Relaxed structures from a DFT study of CH2CHCHCH adsorbed on Rh(111)

They can include metastable forms and reference structures, such as a clean host or a free molecule. Learned potentials proposed many of the starting structures, and made any amorphous part.

A slab (C4H5Rh64), relaxed in rev-vdW-DF2 with the first 32 atoms held:
73
Lattice="10.7803 0 0 -5.3901 9.336 0 0 0 22.5" pbc="T T F"
Rh 0 1.556 6
Rh 2.695 1.556 6
Rh 5.39 1.556 6
Rh 8.085 1.556 6
Rh -1.347 3.89 6
Rh 1.347 3.89 6
Rh 4.043 3.89 6
Rh 6.738 3.89 6
Rh -2.695 6.224 6
Rh 0 6.224 6
Rh 2.695 6.224 6
Rh 5.39 6.224 6
Rh -4.043 8.558 6
Rh -1.348 8.558 6
Rh 1.348 8.558 6
Rh 4.043 8.558 6
Rh 1.347 0.778 8.2
Rh 4.043 0.778 8.2
Rh 6.738 0.778 8.2
Rh 9.433 0.778 8.2
Rh 0 3.112 8.2
Rh 2.695 3.112 8.2
Rh 5.39 3.112 8.2
Rh 8.085 3.112 8.2
Rh -1.347 5.446 8.2
Rh 1.347 5.446 8.2
Rh 4.043 5.446 8.2
Rh 6.738 5.446 8.2
Rh -2.695 7.78 8.2
Rh 0 7.78 8.2
Rh 2.695 7.78 8.2
Rh 5.39 7.78 8.2
Rh 8.08 -0.001 10.366
Rh 10.776 0.003 10.357
Rh 1.345 2.335 10.361
Rh 4.038 2.33 10.363
Rh 6.727 2.329 10.365
Rh 9.425 2.341 10.363
Rh -2.696 4.678 10.364
Rh -0.009 4.685 10.38
Rh 2.687 4.684 10.371
Rh 5.382 4.669 10.361
Rh -4.043 7.004 10.363
Rh -1.341 7.007 10.386
Rh 1.338 7.018 10.352
Rh 4.029 7.002 10.369
Rh -2.679 9.324 10.386
Rh -0.006 9.321 10.387
Rh -0.017 1.562 12.525
Rh 2.666 1.576 12.523
Rh 5.39 1.578 12.525
Rh 8.072 1.557 12.533
Rh -1.364 3.887 12.528
Rh 1.338 3.866 12.522
Rh 4.036 3.889 12.527
Rh 6.727 3.893 12.528
Rh -2.738 6.213 12.522
Rh 5.378 6.224 12.524
Rh -4.079 8.565 12.525
Rh 4.052 8.575 12.52
Rh -0.014 6.192 12.62
Rh 2.707 6.207 12.569
Rh 1.366 8.588 12.61
Rh -1.4 8.593 12.713
C 1.217 7.219 14.065
H 2.135 6.79 14.557
C -0.032 6.854 14.673
C -1.197 7.739 14.733
C -1.145 9.16 14.771
H 5.207 0.318 14.94
H -2.119 7.255 15.078
H 3.373 0.361 15.153
H -0.049 5.995 15.359

A slab (C4H5Rh64), relaxed in rev-vdW-DF2 with the first 32 atoms held:
73
Lattice="10.7803 0 0 -5.3901 9.336 0 0 0 22.5" pbc="T T F"
Rh 0 1.556 6
Rh 2.695 1.556 6
Rh 5.39 1.556 6
Rh 8.085 1.556 6
Rh -1.347 3.89 6
Rh 1.347 3.89 6
Rh 4.043 3.89 6
Rh 6.738 3.89 6
Rh -2.695 6.224 6
Rh 0 6.224 6
Rh 2.695 6.224 6
Rh 5.39 6.224 6
Rh -4.043 8.558 6
Rh -1.348 8.558 6
Rh 1.348 8.558 6
Rh 4.043 8.558 6
Rh 1.347 0.778 8.2
Rh 4.043 0.778 8.2
Rh 6.738 0.778 8.2
Rh 9.433 0.778 8.2
Rh 0 3.112 8.2
Rh 2.695 3.112 8.2
Rh 5.39 3.112 8.2
Rh 8.085 3.112 8.2
Rh -1.347 5.446 8.2
Rh 1.347 5.446 8.2
Rh 4.043 5.446 8.2
Rh 6.738 5.446 8.2
Rh -2.695 7.78 8.2
Rh 0 7.78 8.2
Rh 2.695 7.78 8.2
Rh 5.39 7.78 8.2
Rh -0.006 0.008 10.363
Rh 2.69 0.017 10.366
Rh 5.386 0.004 10.367
Rh 8.079 0.001 10.36
Rh -1.349 2.341 10.359
Rh 4.033 2.343 10.362
Rh 6.729 2.342 10.36
Rh 1.345 2.357 10.383
Rh -2.697 4.674 10.364
Rh 0.009 4.667 10.381
Rh 2.685 4.666 10.383
Rh 5.373 4.667 10.363
Rh -1.342 7.002 10.365
Rh 1.356 6.996 10.384
Rh 4.031 7 10.367
Rh 6.714 6.999 10.381
Rh -0.017 1.552 12.52
Rh 2.703 1.56 12.521
Rh 5.384 1.574 12.531
Rh 8.077 1.56 12.523
Rh -1.372 3.896 12.524
Rh 6.767 3.881 12.528
Rh -2.707 6.241 12.527
Rh -0.042 6.252 12.522
Rh -4.043 8.574 12.528
Rh -1.358 8.573 12.528
Rh 1.336 8.583 12.533
Rh 4.033 8.594 12.523
Rh 4.084 3.889 12.614
Rh 5.419 6.249 12.56
Rh 2.671 6.265 12.627
Rh 1.309 3.88 12.707
C 3.914 5.247 14.078
H 4.824 5.688 14.57
C 1.503 4.711 14.734
C 2.66 5.607 14.678
C 1.571 3.29 14.762
H 2.538 2.806 14.932
H 0.704 2.739 15.137
H 0.577 5.182 15.084
H 2.633 6.463 15.366

A slab (C4H5Rh64), relaxed in rev-vdW-DF2 with the first 32 atoms held:
73
Lattice="10.7803 0 0 -5.3901 9.336 0 0 0 22.5" pbc="T T F"
Rh 0 1.556 6
Rh 2.695 1.556 6
Rh 5.39 1.556 6
Rh 8.085 1.556 6
Rh -1.347 3.89 6
Rh 1.347 3.89 6
Rh 4.043 3.89 6
Rh 6.738 3.89 6
Rh -2.695 6.224 6
Rh 0 6.224 6
Rh 2.695 6.224 6
Rh 5.39 6.224 6
Rh -4.043 8.558 6
Rh -1.348 8.558 6
Rh 1.348 8.558 6
Rh 4.043 8.558 6
Rh 1.347 0.778 8.2
Rh 4.043 0.778 8.2
Rh 6.738 0.778 8.2
Rh 9.433 0.778 8.2
Rh 0 3.112 8.2
Rh 2.695 3.112 8.2
Rh 5.39 3.112 8.2
Rh 8.085 3.112 8.2
Rh -1.347 5.446 8.2
Rh 1.347 5.446 8.2
Rh 4.043 5.446 8.2
Rh 6.738 5.446 8.2
Rh -2.695 7.78 8.2
Rh 0 7.78 8.2
Rh 2.695 7.78 8.2
Rh 5.39 7.78 8.2
Rh -0.002 0.007 10.363
Rh 2.698 0.01 10.367
Rh 5.39 0 10.372
Rh -1.347 2.341 10.36
Rh 4.033 2.342 10.361
Rh 6.729 2.338 10.362
Rh 1.346 2.362 10.39
Rh -2.693 4.672 10.366
Rh 0.009 4.676 10.381
Rh 2.689 4.674 10.373
Rh 5.374 4.668 10.369
Rh -4.043 7.005 10.361
Rh -1.335 7 10.373
Rh 1.339 6.99 10.376
Rh 4.033 6.996 10.372
Rh 2.69 9.331 10.364
Rh -0.017 1.54 12.527
Rh 2.692 1.539 12.524
Rh 5.378 1.577 12.531
Rh 8.074 1.555 12.529
Rh -1.393 3.878 12.52
Rh 6.737 3.893 12.529
Rh -2.705 6.235 12.525
Rh 5.424 6.252 12.515
Rh -4.039 8.567 12.529
Rh -1.349 8.571 12.529
Rh 1.356 8.564 12.529
Rh 4.041 8.575 12.534
Rh 4.061 3.914 12.622
Rh -0.013 6.236 12.611
Rh 2.732 6.246 12.631
Rh 1.296 3.856 12.675
C 3.249 5.022 14.168
C 2.161 4.165 14.636
C 0.782 4.542 14.73
C 0.284 5.914 14.668
H 4.017 5.35 14.889
H 1.005 6.681 14.981
H -0.702 6.051 15.127
H 2.448 3.244 15.162
H 0.112 3.791 15.164

A slab (C4H5Rh64), relaxed in rev-vdW-DF2 with the first 32 atoms held:
73
Lattice="10.7803 0 0 -5.3901 9.336 0 0 0 22.5" pbc="T T F"
Rh 0 1.556 6
Rh 2.695 1.556 6
Rh 5.39 1.556 6
Rh 8.085 1.556 6
Rh -1.347 3.89 6
Rh 1.347 3.89 6
Rh 4.043 3.89 6
Rh 6.738 3.89 6
Rh -2.695 6.224 6
Rh 0 6.224 6
Rh 2.695 6.224 6
Rh 5.39 6.224 6
Rh -4.043 8.558 6
Rh -1.348 8.558 6
Rh 1.348 8.558 6
Rh 4.043 8.558 6
Rh 1.347 0.778 8.2
Rh 4.043 0.778 8.2
Rh 6.738 0.778 8.2
Rh 9.433 0.778 8.2
Rh 0 3.112 8.2
Rh 2.695 3.112 8.2
Rh 5.39 3.112 8.2
Rh 8.085 3.112 8.2
Rh -1.347 5.446 8.2
Rh 1.347 5.446 8.2
Rh 4.043 5.446 8.2
Rh 6.738 5.446 8.2
Rh -2.695 7.78 8.2
Rh 0 7.78 8.2
Rh 2.695 7.78 8.2
Rh 5.39 7.78 8.2
Rh -0.001 0.003 10.361
Rh -1.35 2.341 10.363
Rh 1.35 2.344 10.367
Rh 4.042 2.334 10.372
Rh 6.732 2.329 10.364
Rh -2.694 4.675 10.36
Rh -0.002 4.696 10.39
Rh 2.685 4.676 10.361
Rh 5.382 4.672 10.361
Rh -4.04 7.006 10.366
Rh -1.338 7.011 10.382
Rh 1.341 7.008 10.374
Rh 4.026 7.002 10.369
Rh -2.682 9.333 10.374
Rh -0.009 9.323 10.377
Rh 2.685 9.33 10.372
Rh 0.003 1.565 12.529
Rh 2.694 1.569 12.529
Rh 5.398 1.562 12.529
Rh 8.083 1.573 12.534
Rh -1.364 3.874 12.527
Rh 1.345 3.873 12.524
Rh 4.031 3.911 12.531
Rh 6.726 3.889 12.529
Rh -2.74 6.212 12.52
Rh 5.39 6.227 12.529
Rh -4.053 8.569 12.524
Rh 4.077 8.586 12.515
Rh 2.713 6.248 12.623
Rh -1.36 8.57 12.614
Rh 1.384 8.578 12.632
Rh -0.051 6.19 12.678
C 1.9 7.356 14.171
C 0.813 6.499 14.642
C -0.565 6.877 14.736
C -1.065 8.248 14.673
H 2.671 7.684 14.889
H -0.346 9.018 14.986
H -2.052 8.383 15.133
H 1.099 5.579 15.169
H -1.237 6.125 15.168

A slab (C4H5Rh64), relaxed in rev-vdW-DF2 with the first 32 atoms held:
73
Lattice="10.7803 0 0 -5.3901 9.336 0 0 0 22.5" pbc="T T F"
Rh 0 1.556 6
Rh 2.695 1.556 6
Rh 5.39 1.556 6
Rh 8.085 1.556 6
Rh -1.347 3.89 6
Rh 1.347 3.89 6
Rh 4.043 3.89 6
Rh 6.738 3.89 6
Rh -2.695 6.224 6
Rh 0 6.224 6
Rh 2.695 6.224 6
Rh 5.39 6.224 6
Rh -4.043 8.558 6
Rh -1.348 8.558 6
Rh 1.348 8.558 6
Rh 4.043 8.558 6
Rh 1.347 0.778 8.2
Rh 4.043 0.778 8.2
Rh 6.738 0.778 8.2
Rh 9.433 0.778 8.2
Rh 0 3.112 8.2
Rh 2.695 3.112 8.2
Rh 5.39 3.112 8.2
Rh 8.085 3.112 8.2
Rh -1.347 5.446 8.2
Rh 1.347 5.446 8.2
Rh 4.043 5.446 8.2
Rh 6.738 5.446 8.2
Rh -2.695 7.78 8.2
Rh 0 7.78 8.2
Rh 2.695 7.78 8.2
Rh 5.39 7.78 8.2
Rh 5.388 0.015 10.352
Rh 8.073 0.001 10.373
Rh 10.771 0.002 10.364
Rh 1.336 2.331 10.364
Rh 4.039 2.332 10.36
Rh 6.75 2.314 10.404
Rh 9.42 2.333 10.362
Rh -0.01 4.672 10.36
Rh 2.689 4.675 10.366
Rh 5.388 4.661 10.365
Rh 8.075 4.664 10.363
Rh -1.348 7.016 10.376
Rh 1.347 7.019 10.382
Rh 4.035 7.019 10.383
Rh 6.731 7.003 10.358
Rh -2.691 9.334 10.369
Rh 0.023 1.577 12.522
Rh 2.66 1.579 12.517
Rh -1.363 3.902 12.519
Rh 1.339 3.897 12.525
Rh 4.034 3.891 12.537
Rh 6.722 3.904 12.538
Rh -2.709 6.215 12.527
Rh -0.008 6.194 12.525
Rh 2.687 6.21 12.532
Rh 5.388 6.218 12.527
Rh -4.032 8.547 12.52
Rh 5.339 1.6 12.623
Rh -1.381 8.542 12.565
Rh 1.328 8.528 12.633
Rh 4.068 8.521 12.56
Rh 8.094 1.546 12.651
C 5.443 0.201 14.055
C 9.117 0.72 14.479
H 3.999 8.973 14.587
H -0.846 9.065 14.551
C 1.332 9.288 14.649
C 7.732 1.038 14.659
H 9.883 1.379 14.906
H 7.457 1.971 15.167
H 1.441 8.482 15.391
